Relaxed structures: R-3m Bi3Se4(0001) on Cmcm YSi(010)

2 cells of Bi3Se4(0001) on 2 of YSi(010), with [1-210] along [100]; the film is strained by +2.4% and −1.2% in the plane and −0.8% along its normal. The learned potential PET-MAD placed the film on the substrate, for up to three pairs of terminations. DFT then relaxed up to 6 Å on each side of the interface, with the rest of the substrate held and the rest of the film rigid, and the same atoms of each slab alone.

The interface (6 Bi, 8 Se, 12 Si and 12 Y atoms), relaxed in r2SCAN+rVV10:
38
Lattice="0 4.2762 0 -7.6737 0 0 0 0 40.32" pbc="T T F"
Y -4.804 0.006 6.969
Y -0.968 0.006 6.969
Si -6.722 2.142 7.571
Si -2.885 2.142 7.571
Si -4.801 2.14 9.148
Si -0.965 2.14 9.148
Y -6.717 0 9.856
Y -2.881 0 9.856
Y -4.796 2.138 12.15
Y -0.959 2.138 12.15
Si -6.715 0 12.83
Si -2.878 0 12.83
Si -4.796 0 14.425
Si -0.959 0 14.425
Y -6.715 2.138 15.106
Y -2.878 2.138 15.106
Y -4.791 4.275 17.425
Y -0.958 4.275 17.424
Si -6.711 2.137 18.086
Si -2.875 2.137 18.069
Si -4.78 2.136 19.623
Si -0.968 2.137 19.623
Y -6.715 4.275 20.494
Y -2.868 4.275 20.521
Se -4.831 4.269 22.677
Se -0.906 4.273 22.715
Bi -5.163 2.131 24.44
Bi -0.527 2.136 24.505
Se -6.712 0.002 26.61
Se -2.899 2.144 26.893
Bi -1.556 0.005 28.333
Bi -5.392 2.143 28.333
Se -4.083 0.004 29.949
Se -0.246 2.142 29.949
Bi -6.586 0 31.919
Bi -2.749 2.138 31.919
Se -5.302 2.137 33.294
Se -1.465 4.275 33.294

The strained slab of R-3m Bi3Se4(0001) alone (6 Bi and 8 Se atoms), relaxed in r2SCAN+rVV10:
14
Lattice="0 4.2762 0 -7.6737 0 0 0 0 23.04" pbc="T T F"
Se -1.689 0.017 6.592
Se -5.526 2.155 6.592
Bi -4.205 0.017 7.955
Bi -0.368 2.155 7.955
Se -6.732 0.016 9.915
Se -2.895 2.154 9.915
Bi -1.564 0.015 11.519
Bi -5.401 2.153 11.519
Se -4.091 0.014 13.135
Se -0.255 2.152 13.135
Bi -6.595 0.011 15.104
Bi -2.758 2.149 15.104
Se -1.473 0.009 16.479
Se -5.31 2.147 16.479
